Relaxed structures: P-421c Pd4Se(001) on Fd-3m Si(100)

1 cell of Pd4Se(001) on 2 of Si(100), with [100] along [001]; the film is strained by +3.4% and +3.4% in the plane and −3.8% along its normal. The learned potential PET-MAD placed the film on the substrate, for up to three pairs of terminations. DFT then relaxed up to 6 Å on each side of the interface, with the rest of the substrate held and the rest of the film rigid, and the same atoms of each slab alone.

The interface (4 H, 20 Pd, 5 Se and 34 Si atoms), relaxed in r2SCAN+rVV10:
63
Lattice="3.8403 3.8403 0 -3.8403 3.8403 0 0 0 50.4" pbc="T T F"
H -1.918 5.5 6.794
H 1.923 5.5 6.794
H -1.926 3.691 7.944
H 1.915 3.691 7.944
Si -1.92 2.223 8.168
Si 1.92 2.223 8.168
Si -0.001 1.895 9.459
Si -0.001 5.736 9.459
Si 0 3.818 10.815
Si 0 7.658 10.815
Si -1.921 3.842 12.171
Si 1.92 3.842 12.171
Si -1.92 1.92 13.526
Si 1.92 1.92 13.526
Si 0 1.92 14.883
Si 0 5.76 14.883
Si 0 0 16.241
Si 0 3.84 16.241
Si -1.92 3.84 17.599
Si 1.92 3.84 17.599
Si -1.92 1.92 18.957
Si 1.92 1.92 18.957
Si 0 1.92 20.314
Si 0 5.76 20.314
Si 0 0 21.672
Si 0 3.84 21.672
Si -1.92 3.84 23.03
Si 1.92 3.84 23.03
Si -1.92 1.92 24.388
Si 1.92 1.92 24.388
Si 0.002 1.908 25.729
Si -0.004 5.772 25.755
Si 0.018 0.021 27.136
Si -0.056 3.823 27.08
Si 1.879 3.848 28.366
Si -1.925 3.717 28.511
Si 1.708 5.54 30.009
Si 1.983 2.345 30.14
Pd -1.362 3.953 30.758
Pd -0.002 1.403 31.05
Pd 0.047 6.328 31.475
Pd 1.36 3.864 31.844
Se -0.853 2.875 32.963
Pd -1.56 5.198 33.467
Pd -0.408 0.485 33.661
Pd 1.244 6.06 34.489
Pd 0.63 3.377 34.721
Se -0.941 6.588 35.506
Pd -0.405 1.241 36.316
Pd -1.527 4.306 36.314
Pd 1.34 3.328 37.355
Pd 0.562 6.061 37.354
Se -0.97 2.775 38.199
Pd -0.414 0.464 39.063
Pd -1.525 5.084 39.058
Pd 0.526 3.309 40.048
Pd 1.378 6.086 40.048
Se -0.969 6.613 40.93
Pd -0.449 1.164 41.883
Pd -1.489 4.393 41.886
Pd 1.207 3.355 42.669
Pd 0.698 6.048 42.671
Se -0.967 2.776 43.643

The strained slab of P-421c Pd4Se(001) alone (20 Pd and 5 Se atoms), relaxed in r2SCAN+rVV10:
25
Lattice="3.8403 3.8403 0 -3.8403 3.8403 0 0 0 25.6" pbc="T T F"
Pd -0.425 1.015 6.508
Pd -1.553 4.522 6.508
Pd 1.332 3.251 7.314
Pd 0.529 6.127 7.315
Se -0.99 2.768 8.048
Pd 3.405 4.24 9.086
Pd -1.544 5.138 9.086
Pd 0.49 3.3 10.046
Pd 1.368 6.076 10.047
Se -0.993 6.61 10.947
Pd -0.43 1.236 11.754
Pd -1.552 4.3 11.752
Pd 1.315 3.322 12.793
Pd 0.537 6.056 12.791
Se -0.994 2.769 13.637
Pd -0.439 0.459 14.501
Pd -1.549 5.079 14.495
Pd 0.501 3.304 15.485
Pd 1.353 6.081 15.486
Se -0.994 6.608 16.367
Pd -0.474 1.159 17.32
Pd -1.514 4.387 17.323
Pd 1.182 3.35 18.106
Pd 0.673 6.043 18.109
Se -0.992 2.77 19.08

The interface (4 H, 20 Pd, 5 Se and 34 Si atoms), relaxed in r2SCAN+rVV10:
63
Lattice="3.8403 3.8403 0 -3.8403 3.8403 0 0 0 50.4" pbc="T T F"
H -1.918 5.5 7.005
H 1.923 5.5 7.005
H -1.926 3.691 8.155
H 1.915 3.691 8.155
Si -1.92 2.223 8.378
Si 1.92 2.223 8.378
Si -0.001 1.895 9.669
Si -0.001 5.736 9.669
Si 0 3.818 11.026
Si 0 7.658 11.026
Si -1.921 3.842 12.382
Si 1.92 3.842 12.382
Si -1.92 1.92 13.737
Si 1.92 1.92 13.737
Si 0 1.92 15.094
Si 0 5.76 15.094
Si 0 0 16.452
Si 0 3.84 16.452
Si -1.92 3.84 17.81
Si 1.92 3.84 17.81
Si -1.92 1.92 19.168
Si 1.92 1.92 19.168
Si 0 1.92 20.525
Si 0 5.76 20.525
Si 0 0 21.883
Si 0 3.84 21.883
Si -1.92 3.84 23.241
Si 1.92 3.84 23.241
Si -1.92 1.92 24.599
Si 1.92 1.92 24.599
Si -0.009 1.905 25.964
Si 0.01 5.787 25.95
Si 0.007 3.856 27.27
Si -3.816 3.836 27.367
Si 1.89 3.759 28.661
Si -1.861 3.918 28.694
Si -1.541 1.951 29.858
Si 1.794 1.893 30.2
Pd 0.955 4.1 30.908
Pd -0.065 1.274 31.439
Se 0.883 6.562 31.888
Pd -1.431 6.031 32.495
Pd -0.804 3.411 32.929
Pd 1.455 4.902 33.662
Pd -3.464 4.106 33.92
Se 0.907 2.604 34.625
Pd -0.667 5.79 35.408
Pd -1.412 3.044 35.542
Pd 0.324 1.029 36.52
Pd 1.445 4.092 36.52
Se 0.886 6.4 37.366
Pd -0.648 3.125 38.213
Pd -1.423 5.843 38.211
Pd -3.504 4.13 39.21
Pd 1.444 4.835 39.214
Se 0.887 2.562 40.15
Pd -1.469 3.055 40.887
Pd -0.595 5.915 40.877
Pd 0.308 0.893 41.978
Pd 1.46 4.228 41.986
Se 0.885 6.403 42.968
Pd -0.572 3.144 43.398
Pd -1.492 5.799 43.386

The strained slab of P-421c Pd4Se(001) alone (20 Pd and 5 Se atoms), relaxed in r2SCAN+rVV10:
25
Lattice="3.8403 3.8403 0 -3.8403 3.8403 0 0 0 25.6" pbc="T T F"
Pd 0.282 1.095 6.771
Pd 1.476 4.046 6.771
Se 0.88 6.411 7.185
Pd -0.761 3.152 8.172
Pd -1.32 5.828 8.17
Pd -3.469 4.032 9.285
Pd 1.388 4.945 9.286
Se 0.879 2.567 10.005
Pd -1.389 3.125 10.946
Pd -0.691 5.852 10.945
Pd 0.32 1.035 11.954
Pd 1.44 4.098 11.954
Se 0.881 6.406 12.8
Pd -0.652 3.131 13.647
Pd -1.428 5.849 13.645
Pd -3.509 4.136 14.643
Pd 1.439 4.841 14.648
Se 0.882 2.568 15.584
Pd -1.474 3.061 16.32
Pd -0.599 5.921 16.311
Pd 0.303 0.899 17.412
Pd 1.455 4.234 17.42
Se 0.881 6.409 18.402
Pd -0.577 3.149 18.831
Pd -1.497 5.804 18.82
